Relaxed structures: Ni(111) on Bi2O3(−101) (bismite structure)

The metal film is strained to fit the substrate, and the learned potential PET-MAD placed it. DFT then relaxed the substrate's upper half and the film's two nearest planes, with the rest of the film rigid.

The substrate's slab alone (16 Bi and 24 O atoms), relaxed in r2SCAN+rVV10:
40
Lattice="7.4915 0 0 0 8.0783 0 0 0 28.2944" pbc="T T F"
Bi 1.277 2.805 5.5
Bi 4.377 0.269 5.749
O 3.703 2.321 5.659
Bi 4.543 4.333 5.652
O 2.112 4.674 5.866
Bi 0.209 6.964 5.895
O 6.667 3.661 6.013
O 6.638 0.761 6.08
O 2.162 7.915 6.366
O 5.519 6.319 6.51
O 1.11 2.402 7.571
O 4.345 0.461 7.842
Bi 6.369 2.328 7.797
O 4.498 4.21 7.813
O 0.348 6.73 7.961
Bi 1.833 4.733 8.411
Bi 2.276 0.233 8.463
Bi 5.592 5.94 8.602
O 7.208 4.432 9.211
O 2.94 6.463 9.43
O 6.303 1.768 10.518
O 2.41 3.873 10.459
Bi 4.065 2.112 11.02
Bi 0.159 3.434 11.299
Bi 7.154 7.894 11.282
O 1.434 1.417 11.667
Bi 3.122 5.64 11.7
O 4.955 3.944 11.818
O 5.061 7.659 11.847
O 0.839 5.807 12.016
O 3.91 1.799 13.087
O 7.289 0.108 13.378
O 2.665 4.424 13.552
Bi 1.717 1.21 13.737
O 7.253 3.582 13.661
O 2.709 7.4 13.696
Bi 4.94 7.839 13.945
Bi 4.991 3.806 13.986
Bi 0.817 5.45 14.087
O 5.579 5.821 14.062

The substrate's slab alone (16 Bi and 24 O atoms), relaxed in r2SCAN+rVV10:
40
Lattice="7.4915 0 0 0 8.0783 0 0 0 28.2944" pbc="T T F"
Bi 1.277 2.805 5.5
Bi 4.377 0.269 5.749
O 3.703 2.321 5.659
Bi 4.543 4.333 5.652
O 2.112 4.674 5.866
Bi 0.209 6.964 5.895
O 6.667 3.661 6.013
O 6.638 0.761 6.08
O 2.162 7.915 6.366
O 5.519 6.319 6.51
O 1.11 2.402 7.571
O 4.345 0.461 7.842
Bi 6.369 2.328 7.797
O 4.498 4.21 7.813
O 0.348 6.73 7.961
Bi 1.833 4.733 8.411
Bi 2.276 0.233 8.463
Bi 5.592 5.94 8.602
O 7.208 4.432 9.211
O 2.94 6.463 9.43
O 6.355 1.769 10.449
O 2.437 3.871 10.458
Bi 4.057 2.159 10.993
Bi 7.167 7.912 11.227
Bi 0.17 3.438 11.278
O 1.496 1.413 11.627
Bi 3.125 5.698 11.712
O 5.024 3.947 11.803
O 5.078 7.691 11.802
O 0.859 5.804 12.005
O 3.936 1.826 13.066
O 7.298 0.143 13.322
O 2.719 4.444 13.55
O 2.754 7.394 13.616
Bi 1.746 1.203 13.699
O 7.295 3.573 13.673
Bi 4.982 7.86 13.898
Bi 4.989 3.821 13.973
O 5.641 5.834 14.003
Bi 0.798 5.435 14.077

The strained film alone (48 Ni atoms), relaxed in r2SCAN+rVV10:
48
Lattice="7.4915 0 0 0 8.0783 0 0 0 28.2944" pbc="T T F"
Ni 0.31 1.39 16.356
Ni 2.807 1.39 16.356
Ni 5.304 1.39 16.356
Ni 1.558 3.409 16.356
Ni 4.056 3.409 16.356
Ni 6.553 3.409 16.356
Ni 0.31 5.429 16.356
Ni 2.807 5.429 16.356
Ni 5.304 5.429 16.356
Ni 1.558 7.449 16.356
Ni 4.056 7.449 16.356
Ni 6.553 7.449 16.356
Ni 1.558 0.764 18.358
Ni 4.055 0.764 18.358
Ni 6.552 0.764 18.358
Ni 0.309 2.784 18.358
Ni 2.806 2.784 18.358
Ni 5.303 2.784 18.358
Ni 1.558 4.803 18.358
Ni 4.055 4.803 18.358
Ni 6.552 4.803 18.358
Ni 0.309 6.823 18.358
Ni 2.806 6.823 18.358
Ni 5.303 6.823 18.358
Ni 0.307 0.134 20.367
Ni 2.804 0.134 20.367
Ni 5.301 0.134 20.367
Ni 1.555 2.153 20.367
Ni 4.053 2.153 20.367
Ni 6.55 2.153 20.367
Ni 0.307 4.173 20.367
Ni 2.804 4.173 20.367
Ni 5.301 4.173 20.367
Ni 1.555 6.192 20.367
Ni 4.053 6.192 20.367
Ni 6.55 6.192 20.367
Ni 0.307 1.48 22.368
Ni 2.804 1.48 22.368
Ni 5.301 1.48 22.368
Ni 1.555 3.499 22.368
Ni 4.053 3.499 22.368
Ni 6.55 3.499 22.368
Ni 0.307 5.519 22.368
Ni 2.804 5.519 22.368
Ni 5.301 5.519 22.368
Ni 1.555 7.539 22.368
Ni 4.053 7.539 22.368
Ni 6.55 7.539 22.368
